Relaxed structures from a DFT study of Pd on In's site in In2O3 (Ia-3)

They can include metastable forms and reference structures, such as a clean host or a free molecule. Learned potentials proposed many of the starting structures, and made any amorphous part.

A periodic cell (In63O96Pd, charge +1), relaxed in HSE06:
160
Lattice="-10.1395 0 10.1395 -10.1395 0 -10.1395 0 -10.1395 -10.1395" pbc="T T T"
In -10.502 -10.13 -17.763
O -8.982 -9.028 -16.775
O -11.809 -8.879 -16.44
In -10.149 -7.624 -15.571
In -7.609 -9.801 -15.205
O -13.629 -8.951 -14.096
O -11.251 -6.636 -14.05
O -9.035 -8.577 -14.021
O -6.265 -9.023 -13.641
In -12.669 -7.607 -12.678
In -7.605 -7.605 -12.674
In -10.479 -5.065 -12.678
O -11.329 -9.021 -11.706
O -8.946 -6.186 -11.708
O -14.09 -8.573 -11.339
O -3.959 -8.573 -11.298
O -6.176 -6.632 -11.327
O -11.706 -6.261 -11.274
O -11.256 -3.501 -11.334
O -8.563 -8.943 -11.247
In -10.135 -7.605 -10.483
In -12.672 -9.797 -10.138
In -2.554 -9.777 -10.13
In -7.602 -5.408 -10.144
In -12.675 -4.726 -10.144
In -15.209 -7.608 -9.797
In -5.061 -7.586 -9.777
In -10.136 -2.531 -9.801
O -16.776 -8.95 -9.02
O -6.586 -8.948 -9.014
O -13.643 -6.264 -9.027
O -8.571 -3.875 -9.023
O -11.707 -1.159 -9.029
O -11.252 -8.572 -8.946
O -1.231 -8.471 -8.879
O -9.006 -6.635 -8.947
O -3.402 -6.33 -8.909
O -14.091 -3.503 -8.95
O -14.016 -9.027 -8.572
O -16.41 -6.19 -8.573
O -6.229 -6.181 -8.573
O -11.332 -3.935 -8.574
O -8.953 -1.105 -8.578
O -3.81 -8.909 -8.471
In -10.483 -10.138 -7.602
In -5.411 -10.126 -7.578
In -17.749 -7.61 -7.607
In -12.675 -7.604 -7.605
In -7.602 -7.599 -7.602
Pd -2.536 -7.605 -7.604
In -14.867 -5.071 -7.608
In -9.797 -5.065 -7.605
In -4.708 -5.079 -7.585
In -12.678 -2.531 -7.61
In -7.605 -2.535 -7.604
O -1.261 -6.3 -6.738
O -14.022 -1.114 -6.651
O -8.94 -9.02 -6.636
O -11.334 -6.182 -6.637
O -16.411 -3.959 -6.637
O -6.258 -3.964 -6.631
O -16.344 -8.574 -6.262
O -6.184 -8.558 -6.258
O -3.84 -6.738 -6.33
O -14.098 -6.637 -6.264
O -9.032 -3.492 -6.266
O -11.266 -1.516 -6.261
O -11.708 -8.945 -6.182
O -18.764 -6.261 -6.195
O -8.574 -6.259 -6.188
O -13.643 -3.87 -6.189
O -3.504 -3.911 -6.18
O -6.639 -1.195 -6.186
In -10.142 -7.602 -5.412
In -15.218 -2.542 -5.413
In -5.075 -2.538 -5.408
In -7.613 -9.796 -5.062
In -12.678 -5.412 -5.071
In -2.517 -5.432 -5.079
In -17.757 -4.728 -5.073
In -7.61 -4.725 -5.067
In -12.702 -0.341 -5.083
In -15.215 -7.605 -4.726
In -5.057 -7.631 -4.729
In -10.144 -2.522 -4.728
O -16.787 -6.266 -3.962
O -6.626 -6.273 -3.968
O -11.708 -3.868 -3.959
O -1.563 -3.882 -3.964
O -8.576 -1.194 -3.952
O -13.644 -8.948 -3.935
O -9.03 -8.572 -3.868
O -11.26 -6.636 -3.87
O -16.329 -3.508 -3.877
O -6.188 -3.506 -3.875
O -14.1 -1.567 -3.88
O -3.954 -1.569 -3.875
O -3.879 -6.195 -3.554
O -6.26 -9.029 -3.503
O -14.021 -6.189 -3.503
O -19.085 -3.952 -3.506
O -8.948 -3.951 -3.508
O -11.344 -1.101 -3.515
In -9.799 -10.136 -2.522
In -12.681 -7.602 -2.531
In -7.605 -7.605 -2.535
In -15.554 -5.068 -2.539
In -10.484 -5.062 -2.542
In -5.412 -5.073 -2.547
In -17.743 -2.533 -2.537
In -12.675 -2.535 -2.535
In -7.607 -2.537 -2.533
In -2.536 -2.535 -2.535
In -14.866 -0.008 -2.527
In -9.796 -0.002 -2.53
In -4.732 -0.004 -2.531
O -8.951 -6.18 -1.567
O -14.007 -3.968 -1.555
O -3.874 -3.962 -1.577
O -16.402 -1.119 -1.561
O -6.265 -1.118 -1.564
O -11.332 -9.014 -1.516
O -6.181 -6.637 -1.201
O -11.25 -3.503 -1.189
O -19.162 -1.564 -1.194
O -9.021 -1.561 -1.192
O -8.585 -8.936 -1.101
O -11.721 -6.258 -1.113
O -16.774 -3.875 -1.118
O -6.632 -3.877 -1.119
O -13.642 -1.201 -1.11
O -3.509 -1.187 -1.105
In -10.154 -7.578 -0.341
In -15.206 -2.547 -0.341
In -5.073 -2.539 -0.344
In -7.598 -5.413 -0.008
In -12.648 -4.729 0.014
In -17.74 -0.344 -0.002
In -7.593 -0.341 0.004
In -10.133 -2.527 0.344
O -8.573 -3.881 1.11
O -11.707 -1.2 1.12
O -9.027 -6.651 1.188
O -14.085 -3.554 1.192
O -16.318 -1.577 1.197
O -6.172 -1.555 1.203
O -11.328 -3.956 1.581
O -8.939 -1.111 1.568
In -9.799 -5.083 2.508
In -12.672 -2.539 2.541
In -7.605 -2.535 2.535
In -15.554 -0.005 2.535
O -14.018 -1.134 3.504
O -9.039 -3.515 3.867
O -11.259 -1.566 3.881
O -6.637 -1.189 3.96
In -12.675 -0.343 5.075
In -10.138 -2.53 5.414
O -8.579 -1.193 6.189
O -11.337 -1.108 6.647

A periodic cell (In63O96Pd, net moment 1 μB), relaxed in HSE06:
160
Lattice="-10.1395 0 10.1395 -10.1395 0 -10.1395 0 -10.1395 -10.1395" pbc="T T T"
In -10.506 -10.107 -17.763
O -8.966 -9.015 -16.78
O -11.766 -8.869 -16.4
In -10.142 -7.58 -15.569
In -7.615 -9.793 -15.215
O -13.634 -8.946 -14.089
O -9.031 -8.567 -14.028
O -11.244 -6.643 -13.989
O -6.27 -9.025 -13.65
In -9.802 -10.133 -12.681
In -12.672 -7.6 -12.669
In -7.605 -7.604 -12.674
In -10.478 -5.067 -12.665
O -11.336 -9.024 -11.7
O -8.941 -6.184 -11.698
O -3.967 -8.566 -11.359
O -8.578 -8.946 -11.263
O -14.093 -8.573 -11.335
O -6.18 -6.642 -11.321
O -11.254 -3.499 -11.327
O -11.706 -6.261 -11.245
In -10.138 -7.604 -10.481
In -12.674 -9.797 -10.136
In -2.571 -9.788 -10.134
In -7.596 -5.416 -10.133
In -12.674 -4.719 -10.137
In -15.208 -7.602 -9.797
In -5.069 -7.629 -9.779
In -10.137 -2.526 -9.793
O -16.77 -8.947 -9.025
O -6.673 -8.947 -9.018
O -13.642 -6.26 -9.023
O -8.571 -3.873 -9.022
O -11.7 -1.174 -9.033
O -11.252 -8.575 -8.942
O -1.22 -8.507 -8.902
O -9.023 -6.63 -8.942
O -3.445 -6.34 -8.948
O -14.092 -3.495 -8.949
O -3.928 -9.075 -8.625
O -14.015 -9.023 -8.572
O -16.402 -6.182 -8.582
O -6.245 -6.194 -8.569
O -11.333 -3.939 -8.566
O -8.949 -1.1 -8.572
In -17.738 -7.604 -7.608
In -12.675 -7.605 -7.604
In -7.612 -7.605 -7.601
Pd -2.536 -7.605 -7.604
In -14.863 -5.065 -7.608
In -9.799 -5.066 -7.604
In -4.705 -5.102 -7.585
In -12.675 -2.519 -7.608
In -7.605 -2.535 -7.604
O -8.949 -9.027 -6.627
O -11.336 -6.186 -6.636
O -1.143 -6.134 -6.583
O -6.262 -3.969 -6.637
O -16.395 -3.949 -6.636
O -14.019 -1.116 -6.634
O -16.327 -8.579 -6.267
O -6.184 -8.564 -6.263
O -3.852 -6.702 -6.306
O -14.098 -6.634 -6.267
O -9.032 -3.496 -6.265
O -11.257 -1.516 -6.265
O -11.708 -8.949 -6.185
O -18.677 -6.262 -6.191
O -8.58 -6.262 -6.184
O -13.634 -3.87 -6.191
O -3.511 -3.895 -6.176
O -6.64 -1.197 -6.186
In -10.143 -7.607 -5.411
In -15.206 -2.534 -5.412
In -5.074 -2.543 -5.416
In -7.604 -9.794 -5.064
In -12.676 -5.412 -5.072
In -2.5 -5.421 -5.074
In -17.735 -4.723 -5.067
In -7.608 -4.727 -5.07
In -12.688 -0.318 -5.09
In -15.212 -7.605 -4.728
In -5.048 -7.618 -4.743
In -10.146 -2.521 -4.731
O -13.645 -8.948 -3.964
O -6.628 -6.271 -3.969
O -11.706 -3.869 -3.96
O -8.579 -1.191 -3.957
O -9.027 -8.572 -3.868
O -11.257 -6.636 -3.874
O -16.772 -6.264 -3.945
O -1.559 -3.871 -3.946
O -16.317 -3.504 -3.872
O -6.19 -3.504 -3.877
O -14.094 -1.562 -3.875
O -3.956 -1.57 -3.882
O -6.258 -9.024 -3.504
O -14.014 -6.185 -3.509
O -3.876 -6.188 -3.536
O -19.079 -3.954 -3.498
O -8.949 -3.951 -3.509
O -11.343 -1.101 -3.515
In -9.798 -10.135 -2.522
In -12.679 -7.609 -2.539
In -7.605 -7.605 -2.535
In -15.549 -5.076 -2.528
In -10.486 -5.065 -2.538
In -5.412 -5.074 -2.547
In -17.74 -2.535 -2.532
In -12.675 -2.535 -2.535
In -7.611 -2.534 -2.537
In -2.536 -2.535 -2.535
In -14.865 -0.004 -2.531
In -4.733 -0.002 -2.543
O -8.953 -6.185 -1.565
O -14.007 -3.968 -1.555
O -3.877 -3.962 -1.571
O -16.401 -1.118 -1.56
O -6.271 -1.115 -1.571
O -11.334 -9.021 -1.533
O -6.184 -6.637 -1.202
O -11.257 -3.508 -1.194
O -19.16 -1.565 -1.192
O -9.033 -1.565 -1.198
O -8.583 -8.938 -1.1
O -11.716 -6.263 -1.119
O -16.771 -3.879 -1.112
O -6.638 -3.879 -1.122
O -13.644 -1.201 -1.109
O -3.512 -1.198 -1.123
In -10.163 -7.59 -0.326
In -15.204 -2.549 -0.338
In -5.076 -2.536 -0.35
In -7.607 -5.415 -0.006
In -12.662 -4.752 0.021
In -17.742 -0.343 0.001
In -7.615 -0.347 -0.002
In -10.144 -2.535 0.342
O -8.574 -3.88 1.115
O -11.716 -1.199 1.121
O -9.027 -6.645 1.194
O -14.094 -3.553 1.196
O -16.318 -1.574 1.196
O -6.198 -1.574 1.188
O -11.331 -3.953 1.565
O -8.955 -1.12 1.567
In -9.786 -5.065 2.538
In -12.675 -2.551 2.539
In -7.605 -2.535 2.535
In -15.551 -0.004 2.534
In -10.487 -0.005 2.539
In -5.425 -0.004 2.532
O -14.017 -1.131 3.497
O -9.013 -3.496 3.882
O -11.259 -1.575 3.88
O -6.636 -1.19 3.956
In -12.676 -0.35 5.068
In -10.135 -2.533 5.42
O -8.572 -1.191 6.193
O -11.334 -1.107 6.642

A periodic cell (In63O96Pd, charge +1), relaxed in DD-r2SCAN (23.2% exact exchange):
160
Lattice="-10.079 0 10.079 -10.079 0 -10.079 0 -10.079 -10.079" pbc="T T T"
In -10.438 -10.07 -17.657
O -8.926 -8.977 -16.674
O -11.738 -8.826 -16.336
In -10.089 -7.579 -15.475
In -7.564 -9.744 -15.113
O -13.547 -8.895 -14.014
O -11.182 -6.596 -13.964
O -8.984 -8.526 -13.934
O -6.23 -8.973 -13.558
In -12.595 -7.561 -12.601
In -7.56 -7.559 -12.598
In -10.416 -5.035 -12.601
O -11.265 -8.969 -11.636
O -8.89 -6.146 -11.638
O -14.009 -8.521 -11.273
O -6.136 -6.592 -11.262
O -11.186 -3.48 -11.268
O -8.512 -8.887 -11.177
O -3.938 -8.523 -11.233
O -11.636 -6.226 -11.203
In -10.076 -7.559 -10.419
In -12.597 -9.739 -10.077
In -2.54 -9.721 -10.069
In -7.557 -5.375 -10.083
In -12.599 -4.699 -10.083
In -15.118 -7.562 -9.738
In -5.031 -7.54 -9.721
In -10.075 -2.516 -9.743
O -16.677 -8.894 -8.968
O -6.548 -8.892 -8.964
O -13.561 -6.229 -8.976
O -8.52 -3.85 -8.972
O -11.636 -1.154 -8.976
O -11.182 -8.521 -8.889
O -8.955 -6.596 -8.892
O -3.382 -6.293 -8.86
O -14.009 -3.482 -8.893
O -1.219 -8.421 -8.825
O -13.93 -8.977 -8.52
O -16.314 -6.15 -8.52
O -6.195 -6.142 -8.522
O -11.266 -3.915 -8.522
O -8.896 -1.096 -8.526
O -3.787 -8.861 -8.42
In -17.643 -7.564 -7.56
In -12.6 -7.559 -7.559
In -7.557 -7.554 -7.557
Pd -2.521 -7.559 -7.559
In -14.779 -5.041 -7.562
In -9.739 -5.035 -7.559
In -12.601 -2.517 -7.563
In -7.56 -2.52 -7.558
In -5.378 -10.066 -7.534
In -4.683 -5.049 -7.539
O -1.254 -6.257 -6.697
O -8.885 -8.969 -6.597
O -11.269 -6.142 -6.597
O -16.315 -3.938 -6.598
O -6.224 -3.944 -6.591
O -13.935 -1.104 -6.611
O -3.823 -6.698 -6.292
O -16.244 -8.523 -6.225
O -6.144 -8.507 -6.223
O -14.017 -6.598 -6.228
O -18.651 -6.226 -6.153
O -8.981 -3.472 -6.231
O -11.194 -1.508 -6.226
O -11.638 -8.89 -6.141
O -8.522 -6.225 -6.149
O -3.484 -3.885 -6.141
O -13.561 -3.845 -6.149
O -6.6 -1.19 -6.145
In -10.081 -7.556 -5.379
In -15.126 -2.527 -5.381
In -5.045 -2.523 -5.374
In -12.625 -0.338 -5.052
In -7.567 -9.738 -5.032
In -12.603 -5.38 -5.04
In -2.501 -5.397 -5.048
In -17.651 -4.701 -5.042
In -7.565 -4.698 -5.036
In -15.124 -7.56 -4.698
In -5.027 -7.584 -4.701
In -10.084 -2.508 -4.7
O -13.563 -8.893 -3.914
O -16.687 -6.231 -3.94
O -6.587 -6.238 -3.947
O -1.554 -3.856 -3.943
O -11.639 -3.843 -3.937
O -16.228 -3.487 -3.852
O -14.019 -1.558 -3.855
O -8.526 -1.19 -3.93
O -8.979 -8.52 -3.842
O -11.19 -6.597 -3.844
O -6.149 -3.485 -3.849
O -3.934 -1.56 -3.849
O -6.224 -8.978 -3.481
O -3.854 -6.154 -3.531
O -13.935 -6.15 -3.481
O -18.969 -3.931 -3.484
O -8.893 -3.931 -3.486
O -11.278 -1.092 -3.493
In -9.741 -10.075 -2.507
In -12.605 -7.558 -2.516
In -7.56 -7.559 -2.519
In -15.461 -5.037 -2.524
In -10.422 -5.033 -2.526
In -5.379 -5.043 -2.531
In -17.637 -2.518 -2.521
In -12.6 -2.52 -2.519
In -7.562 -2.522 -2.517
In -2.521 -2.52 -2.519
In -14.778 -0.007 -2.512
In -9.738 -0.003 -2.514
In -4.705 -0.005 -2.516
O -8.896 -6.141 -1.557
O -3.848 -3.941 -1.567
O -16.306 -1.109 -1.552
O -6.23 -1.109 -1.554
O -11.266 -8.965 -1.507
O -13.921 -3.948 -1.545
O -6.142 -6.598 -1.196
O -11.181 -3.482 -1.183
O -19.05 -1.555 -1.189
O -8.971 -1.553 -1.186
O -8.534 -8.881 -1.091
O -11.652 -6.224 -1.103
O -6.593 -3.853 -1.108
O -16.674 -3.85 -1.108
O -13.561 -1.196 -1.101
O -3.488 -1.184 -1.095
In -10.093 -7.535 -0.337
In -15.116 -2.532 -0.338
In -5.043 -2.525 -0.341
In -7.553 -5.381 -0.006
In -12.575 -4.702 0.014
In -17.634 -0.342 -0.002
In -7.548 -0.339 0.004
In -10.073 -2.513 0.343
O -8.523 -3.856 1.102
O -11.638 -1.195 1.111
O -8.976 -6.612 1.185
O -14.005 -3.532 1.188
O -16.218 -1.568 1.193
O -6.132 -1.546 1.199
O -11.264 -3.936 1.573
O -8.884 -1.102 1.56
In -9.742 -5.053 2.496
In -12.598 -2.523 2.525
In -7.56 -2.52 2.52
In -15.46 -0.004 2.521
In -10.42 0.001 2.524
O -13.933 -1.125 3.484
O -8.988 -3.494 3.842
O -11.19 -1.557 3.855
O -6.598 -1.184 3.939
In -12.6 -0.341 5.045
In -10.077 -2.515 5.382
O -8.527 -1.187 6.149
O -11.272 -1.099 6.608

A periodic cell (In63O96Pd, net moment 1 μB), relaxed in DD-r2SCAN (23.2% exact exchange):
160
Lattice="-10.079 0 10.079 -10.079 0 -10.079 0 -10.079 -10.079" pbc="T T T"
In -10.441 -10.047 -17.657
O -8.91 -8.964 -16.679
O -11.694 -8.817 -16.296
In -10.081 -7.534 -15.474
In -7.569 -9.735 -15.124
O -13.552 -8.89 -14.006
O -8.98 -8.516 -13.941
O -11.174 -6.604 -13.902
O -6.235 -8.974 -13.568
In -9.744 -10.073 -12.604
In -12.596 -7.554 -12.592
In -7.56 -7.559 -12.598
In -10.414 -5.037 -12.589
O -11.271 -8.974 -11.629
O -8.884 -6.145 -11.628
O -14.011 -8.522 -11.268
O -3.945 -8.515 -11.293
O -6.14 -6.603 -11.255
O -11.184 -3.478 -11.261
O -8.526 -8.891 -11.193
O -11.635 -6.226 -11.174
In -10.077 -7.559 -10.417
In -12.598 -9.74 -10.075
In -2.555 -9.731 -10.075
In -7.55 -5.384 -10.071
In -12.598 -4.692 -10.075
In -15.116 -7.557 -9.739
In -5.038 -7.585 -9.722
In -10.076 -2.512 -9.734
O -16.67 -8.892 -8.973
O -6.633 -8.892 -8.966
O -13.56 -6.225 -8.972
O -8.519 -3.848 -8.971
O -11.63 -1.169 -8.981
O -11.181 -8.524 -8.886
O -8.972 -6.591 -8.886
O -3.425 -6.303 -8.9
O -14.01 -3.473 -8.893
O -1.206 -8.457 -8.849
O -3.902 -9.025 -8.574
O -13.928 -8.973 -8.52
O -6.209 -6.155 -8.516
O -16.305 -6.142 -8.529
O -11.268 -3.918 -8.514
O -8.893 -1.091 -8.519
In -17.632 -7.559 -7.562
In -12.599 -7.56 -7.558
In -7.566 -7.56 -7.555
Pd -2.52 -7.559 -7.558
In -14.775 -5.034 -7.562
In -9.741 -5.036 -7.558
In -12.599 -2.503 -7.562
In -7.56 -2.52 -7.558
In -4.678 -5.072 -7.539
O -8.893 -8.977 -6.587
O -11.27 -6.146 -6.597
O -16.299 -3.929 -6.596
O -6.227 -3.949 -6.597
O -13.933 -1.106 -6.594
O -1.139 -6.094 -6.542
O -3.835 -6.662 -6.268
O -16.227 -8.528 -6.231
O -6.144 -8.513 -6.227
O -14.017 -6.595 -6.231
O -18.565 -6.227 -6.15
O -13.552 -3.845 -6.15
O -8.981 -3.475 -6.23
O -11.186 -1.508 -6.23
O -11.639 -8.894 -6.145
O -8.528 -6.227 -6.144
O -3.49 -3.871 -6.136
O -6.6 -1.192 -6.146
In -10.082 -7.562 -5.378
In -15.115 -2.519 -5.378
In -5.043 -2.528 -5.382
In -12.611 -0.315 -5.058
In -7.558 -9.737 -5.033
In -12.601 -5.379 -5.042
In -2.486 -5.388 -5.042
In -17.629 -4.696 -5.036
In -7.563 -4.7 -5.039
In -15.122 -7.56 -4.7
In -5.018 -7.573 -4.714
In -10.086 -2.507 -4.703
O -13.563 -8.893 -3.943
O -16.672 -6.228 -3.924
O -6.588 -6.236 -3.947
O -11.637 -3.844 -3.939
O -1.55 -3.847 -3.924
O -6.151 -3.484 -3.851
O -3.935 -1.562 -3.856
O -8.527 -1.186 -3.936
O -8.975 -8.521 -3.842
O -11.187 -6.597 -3.849
O -16.216 -3.483 -3.845
O -14.012 -1.553 -3.849
O -6.222 -8.973 -3.482
O -13.928 -6.145 -3.487
O -3.851 -6.148 -3.513
O -18.962 -3.934 -3.477
O -8.894 -3.931 -3.487
O -11.278 -1.092 -3.493
In -9.74 -10.076 -2.507
In -12.602 -7.565 -2.525
In -7.56 -7.56 -2.519
In -15.455 -5.046 -2.512
In -10.423 -5.036 -2.523
In -5.379 -5.043 -2.53
In -17.633 -2.52 -2.516
In -12.599 -2.52 -2.519
In -7.565 -2.52 -2.521
In -2.52 -2.52 -2.519
In -14.776 -0.004 -2.515
In -4.705 -0.003 -2.528
O -8.897 -6.146 -1.556
O -3.851 -3.942 -1.561
O -16.304 -1.109 -1.551
O -6.236 -1.106 -1.561
O -11.269 -8.971 -1.525
O -13.921 -3.948 -1.545
O -6.144 -6.598 -1.196
O -11.187 -3.487 -1.189
O -19.048 -1.556 -1.186
O -8.982 -1.557 -1.192
O -8.531 -8.883 -1.09
O -11.646 -6.229 -1.11
O -16.671 -3.854 -1.102
O -6.599 -3.854 -1.112
O -13.562 -1.196 -1.099
O -3.49 -1.193 -1.114
In -10.101 -7.546 -0.324
In -15.113 -2.533 -0.334
In -5.045 -2.521 -0.346
In -7.561 -5.382 -0.005
In -12.587 -4.725 0.02
In -17.635 -0.341 0.001
In -7.569 -0.344 -0.002
In -10.084 -2.521 0.34
O -8.522 -3.855 1.105
O -11.646 -1.195 1.113
O -8.975 -6.606 1.189
O -14.012 -3.532 1.192
O -16.218 -1.565 1.192
O -6.157 -1.565 1.184
O -11.266 -3.934 1.556
O -8.899 -1.111 1.558
In -9.728 -5.036 2.524
In -12.599 -2.537 2.524
In -7.56 -2.52 2.521
In -15.457 -0.004 2.52
In -10.423 -0.006 2.525
In -5.392 -0.004 2.518
O -13.931 -1.122 3.476
O -8.962 -3.475 3.857
O -11.189 -1.567 3.855
O -6.597 -1.185 3.936
In -12.601 -0.348 5.038
In -10.074 -2.519 5.388
O -8.52 -1.186 6.154
O -11.268 -1.098 6.602

A periodic cell (In63O96Pd, charge +1), relaxed in r2SCAN:
160
Lattice="-10.1569 0 10.1569 -10.1569 0 -10.1569 0 -10.1569 -10.1569" pbc="T T T"
In -10.517 -10.149 -17.795
O -8.993 -9.046 -16.804
O -11.821 -8.903 -16.459
In -10.166 -7.639 -15.594
In -7.621 -9.819 -15.23
O -13.651 -8.965 -14.121
O -11.269 -6.648 -14.069
O -9.051 -8.592 -14.042
O -6.277 -9.04 -13.662
In -12.692 -7.619 -12.699
In -7.619 -7.618 -12.695
In -10.496 -5.074 -12.698
O -11.35 -9.037 -11.727
O -8.96 -6.195 -11.729
O -14.116 -8.586 -11.359
O -11.274 -3.506 -11.354
O -8.577 -8.958 -11.265
O -3.968 -8.588 -11.322
O -6.187 -6.644 -11.349
O -11.727 -6.273 -11.29
In -10.154 -7.618 -10.5
In -12.694 -9.813 -10.155
In -7.616 -5.417 -10.161
In -12.697 -4.735 -10.16
In -2.561 -9.798 -10.148
In -15.235 -7.621 -9.813
In -5.071 -7.597 -9.797
In -10.153 -2.537 -9.818
O -16.807 -8.964 -9.036
O -6.601 -8.962 -9.032
O -11.271 -8.586 -8.959
O -9.024 -6.648 -8.962
O -13.665 -6.276 -9.043
O -8.585 -3.881 -9.039
O -14.116 -3.508 -8.963
O -11.727 -1.166 -9.046
O -1.225 -8.494 -8.902
O -3.416 -6.333 -8.932
O -14.039 -9.044 -8.585
O -16.439 -6.199 -8.585
O -6.245 -6.189 -8.587
O -11.352 -3.945 -8.587
O -8.966 -1.107 -8.591
O -3.825 -8.933 -8.493
In -5.421 -10.145 -7.592
In -17.779 -7.623 -7.618
In -12.697 -7.618 -7.617
In -7.615 -7.612 -7.616
Pd -2.54 -7.618 -7.617
In -14.893 -5.08 -7.62
In -9.814 -5.075 -7.617
In -4.72 -5.087 -7.596
In -12.698 -2.536 -7.623
In -7.619 -2.539 -7.617
O -1.255 -6.303 -6.741
O -14.044 -1.114 -6.663
O -8.955 -9.037 -6.649
O -11.355 -6.191 -6.649
O -16.44 -3.967 -6.65
O -6.272 -3.972 -6.643
O -16.37 -8.588 -6.272
O -6.193 -8.572 -6.27
O -14.123 -6.65 -6.275
O -3.855 -6.742 -6.332
O -9.049 -3.498 -6.277
O -11.281 -1.522 -6.273
O -11.729 -8.96 -6.191
O -18.793 -6.273 -6.201
O -8.587 -6.271 -6.198
O -13.665 -3.876 -6.198
O -3.51 -3.913 -6.188
O -6.652 -1.198 -6.194
In -10.159 -7.615 -5.421
In -15.243 -2.546 -5.423
In -5.084 -2.542 -5.416
In -7.626 -9.812 -5.071
In -12.7 -5.422 -5.079
In -2.52 -5.438 -5.086
In -17.787 -4.736 -5.081
In -7.624 -4.733 -5.075
In -12.722 -0.342 -5.09
In -15.241 -7.618 -4.734
In -5.067 -7.642 -4.736
In -10.161 -2.528 -4.736
O -16.817 -6.278 -3.969
O -6.64 -6.285 -3.976
O -11.73 -3.875 -3.966
O -1.567 -3.886 -3.971
O -8.59 -1.198 -3.958
O -13.667 -8.963 -3.944
O -9.046 -8.585 -3.874
O -11.278 -6.65 -3.875
O -16.355 -3.512 -3.883
O -6.199 -3.511 -3.88
O -14.125 -1.571 -3.886
O -3.963 -1.573 -3.88
O -3.885 -6.202 -3.556
O -6.271 -9.045 -3.507
O -14.044 -6.198 -3.507
O -19.117 -3.96 -3.51
O -8.963 -3.96 -3.511
O -11.364 -1.102 -3.518
In -9.816 -10.154 -2.527
In -12.703 -7.617 -2.535
In -7.619 -7.618 -2.538
In -15.581 -5.076 -2.544
In -10.503 -5.072 -2.545
In -5.422 -5.082 -2.55
In -17.773 -2.537 -2.541
In -12.697 -2.539 -2.538
In -7.621 -2.542 -2.536
In -2.54 -2.539 -2.539
In -14.891 -0.007 -2.532
In -9.813 -0.003 -2.533
In -4.741 -0.005 -2.536
O -8.966 -6.19 -1.57
O -14.03 -3.976 -1.559
O -3.88 -3.97 -1.58
O -16.431 -1.119 -1.566
O -6.277 -1.119 -1.567
O -11.352 -9.034 -1.521
O -6.191 -6.65 -1.203
O -11.269 -3.508 -1.191
O -19.195 -1.568 -1.197
O -9.039 -1.567 -1.194
O -8.598 -8.951 -1.101
O -11.743 -6.271 -1.113
O -16.804 -3.881 -1.119
O -6.646 -3.884 -1.118
O -13.664 -1.204 -1.111
O -3.514 -1.193 -1.106
In -10.17 -7.594 -0.341
In -15.233 -2.551 -0.341
In -5.082 -2.545 -0.344
In -7.612 -5.424 -0.006
In -12.673 -4.737 0.013
In -17.77 -0.345 -0.002
In -7.607 -0.342 0.004
In -10.151 -2.532 0.346
O -8.588 -3.887 1.112
O -11.73 -1.203 1.121
O -9.044 -6.664 1.193
O -14.113 -3.557 1.196
O -16.345 -1.581 1.2
O -6.182 -1.56 1.206
O -11.35 -3.964 1.586
O -8.954 -1.112 1.573
In -9.816 -5.091 2.515
In -12.696 -2.543 2.546
In -7.619 -2.539 2.54
In -15.58 -0.004 2.54
In -10.501 0.001 2.543
O -14.042 -1.134 3.51
O -9.055 -3.519 3.873
O -11.278 -1.571 3.886
O -6.65 -1.192 3.968
In -12.697 -0.344 5.083
In -10.155 -2.534 5.424
O -8.592 -1.195 6.198
O -11.357 -1.109 6.66
